Relaxed structures: Cmc21 BaZnF4(010) on F-43m BeS(110)

2 cells of BaZnF4(010) on 3 of BeS(110), with [001] along [1-1-2]; the film is strained by +3.4% and +0.0% in the plane and −1.3% along its normal. The learned potential PET-MAD placed the film on the substrate, for up to three pairs of terminations. DFT then relaxed up to 6 Å on each side of the interface, with the rest of the substrate held and the rest of the film rigid, and the same atoms of each slab alone.

The interface (12 Ba, 33 Be, 48 F, 33 S and 12 Zn atoms), relaxed in r2SCAN+rVV10:
138
Lattice="3.4399 4.8647 0 -6.8798 4.8647 0 0 0 53.76" pbc="T T F"
S -1.722 3.59 7.25
S 1.717 3.59 7.25
S -1.722 8.455 7.25
Be -3.442 4.526 7.741
Be -0.002 4.526 7.741
Be -3.442 9.39 7.741
Be -1.718 2.434 9
Be 1.722 2.434 9
Be -1.718 7.299 9
S 0.002 1.22 9.057
S -3.438 6.085 9.057
S 0.002 6.085 9.057
S -1.719 3.641 10.756
S 1.72 3.641 10.756
Be -3.439 4.861 10.786
Be 0.001 4.861 10.786
S -1.719 8.506 10.756
Be -3.439 9.726 10.786
S 0 1.216 12.479
Be -1.72 2.432 12.479
Be 1.72 2.432 12.479
S -3.44 6.081 12.479
S 0 6.081 12.479
Be -1.72 7.297 12.479
Be 0 0 14.199
S -5.16 3.649 14.199
S -1.72 3.648 14.199
S 1.72 3.648 14.199
Be -3.44 4.865 14.199
Be 0 4.865 14.199
S 0 1.216 15.919
Be -1.72 2.432 15.919
Be 1.72 2.432 15.919
S -3.44 6.081 15.919
S 0 6.081 15.919
Be -1.72 7.297 15.919
Be 0 0 17.639
S -5.16 3.648 17.639
S -1.72 3.648 17.639
S 1.72 3.648 17.639
Be -3.44 4.865 17.639
Be 0 4.865 17.639
S 0 1.216 19.359
Be -1.72 2.432 19.359
Be 1.72 2.432 19.359
S -3.44 6.081 19.359
S 0 6.081 19.359
Be -1.72 7.297 19.359
Be -3.442 4.859 21.048
Be 0.012 4.853 21.046
Be -0.006 0.005 21.112
S -1.713 3.642 21.074
S 1.719 3.633 21.09
S -1.722 8.509 21.08
Be -1.673 2.405 22.809
S -3.451 6.103 22.775
S 0.014 6.101 22.757
Be -1.718 7.293 22.82
S 0.002 1.175 22.872
Be 1.674 2.442 22.867
Be -3.443 4.507 24.002
Be 0.024 4.592 24.097
S -1.704 3.637 24.521
S 1.669 3.592 24.606
S -1.686 8.431 24.561
Be -3.446 9.615 24.644
F 0.085 0.499 26.06
F 0.219 7.116 26.826
F -1.669 4.901 27.384
F -4.873 7.173 27.426
Ba -0.671 2.529 27.492
Ba -4.188 4.684 27.506
Zn -0.557 6.191 28.297
F 1.197 4.943 28.436
Zn -4.059 8.598 28.373
F -2.253 7.611 28.542
F -6.439 5.312 29.022
F -2.909 2.861 29.233
F -1.167 5.35 29.987
F -4.648 7.763 30.05
F -0.511 2.599 30.617
F -4.021 5.051 30.578
Zn -2.303 3.765 30.83
Zn -5.765 6.176 30.791
Ba 0.989 4.775 31.631
Ba -2.447 7.209 31.614
F -3.243 2.445 31.964
F -6.683 4.877 31.964
F -1.61 4.738 32.396
F -5.05 7.17 32.396
F 1.832 5.952 33.799
F -1.608 8.384 33.799
F 0.195 3.662 34.233
F -3.244 6.094 34.233
Ba -2.442 3.567 34.588
Ba -5.882 5.999 34.588
Zn 1.136 4.968 35.377
Zn -2.304 7.4 35.377
F -0.535 6.258 35.569
F -3.975 8.691 35.569
F -1.199 1.668 36.238
F -4.639 4.1 36.238
F 0.523 4.098 37.031
F -2.917 6.53 37.031
F -2.258 3.824 37.7
F -5.697 6.257 37.7
Zn -0.586 2.536 37.892
Zn -4.026 4.968 37.892
Ba -0.721 5.999 38.68
Ba -4.161 8.431 38.68
F -1.523 1.228 39.037
F -4.963 3.661 39.037
F 0.11 3.522 39.469
F -3.33 5.954 39.469
F 0.112 7.168 40.872
F -3.328 9.6 40.872
F -1.524 4.878 41.306
F -4.964 7.311 41.306
Ba -0.722 2.351 41.66
Ba -4.162 4.783 41.66
Zn -0.589 6.188 42.439
Zn -4.029 8.62 42.439
F 1.181 5.041 42.66
F -2.259 7.473 42.66
F -2.943 2.856 43.344
F -6.383 5.288 43.344
F -1.272 5.214 44.002
F -4.712 7.646 44.002
F -0.588 2.54 44.811
F -4.028 4.973 44.811
Zn -2.374 3.663 45.093
Zn -5.814 6.096 45.093
Ba 0.937 4.699 45.558
Ba -2.503 7.131 45.558
F 0.081 7.133 46.034
F -3.359 9.566 46.034
F -1.598 4.762 46.496
F -5.038 7.194 46.496

The strained slab of Cmc21 BaZnF4(010) alone (12 Ba, 48 F and 12 Zn atoms), relaxed in r2SCAN+rVV10:
72
Lattice="3.4399 4.8647 0 -6.8798 4.8647 0 0 0 33.6" pbc="T T F"
F 0.119 7.185 6.947
F -3.321 9.617 6.947
F -1.638 4.701 7.411
F -5.078 7.134 7.411
Ba -0.781 2.264 7.889
Ba -4.22 4.698 7.89
Zn -0.652 6.095 8.351
Zn -4.092 8.527 8.351
F 1.129 4.965 8.63
F -2.311 7.396 8.628
F -3.003 2.769 9.44
F -6.443 5.201 9.44
F -1.234 5.272 10.088
F -4.674 7.704 10.088
F -0.545 2.595 10.756
F -3.985 5.028 10.756
Zn -2.312 3.745 11.002
Zn -5.752 6.178 11.003
Ba 1.002 4.784 11.743
Ba -2.439 7.215 11.745
F -3.243 2.434 12.132
F -6.683 4.867 12.132
F -1.61 4.728 12.565
F -5.05 7.16 12.565
F 1.832 5.941 13.968
F -1.608 8.374 13.968
F 0.195 3.652 14.402
F -3.244 6.084 14.402
Ba -2.442 3.557 14.756
Ba -5.882 5.989 14.756
Zn 1.136 4.958 15.546
Zn -2.304 7.39 15.546
F -0.535 6.248 15.738
F -3.975 8.68 15.738
F -1.199 1.658 16.406
F -4.639 4.09 16.406
F 0.523 4.088 17.2
F -2.917 6.52 17.2
F -2.258 3.814 17.868
F -5.697 6.247 17.868
Zn -0.586 2.526 18.061
Zn -4.026 4.958 18.061
Ba -0.721 5.989 18.849
Ba -4.161 8.421 18.849
F -1.523 1.218 19.205
F -4.963 3.651 19.205
F 0.11 3.512 19.637
F -3.33 5.944 19.637
F 0.112 7.157 21.04
F -3.328 9.59 21.04
F -1.524 4.868 21.474
F -4.964 7.3 21.474
Ba -0.722 2.34 21.829
Ba -4.162 4.773 21.829
Zn -0.589 6.177 22.607
Zn -4.029 8.61 22.607
F 1.181 5.031 22.828
F -2.259 7.463 22.828
F -2.943 2.846 23.513
F -6.383 5.278 23.513
F -1.272 5.204 24.171
F -4.712 7.636 24.171
F -0.588 2.53 24.979
F -4.028 4.962 24.979
Zn -2.374 3.653 25.262
Zn -5.814 6.086 25.262
Ba 0.937 4.689 25.726
Ba -2.503 7.121 25.726
F 0.081 7.123 26.202
F -3.359 9.556 26.202
F -1.598 4.751 26.665
F -5.038 7.184 26.665
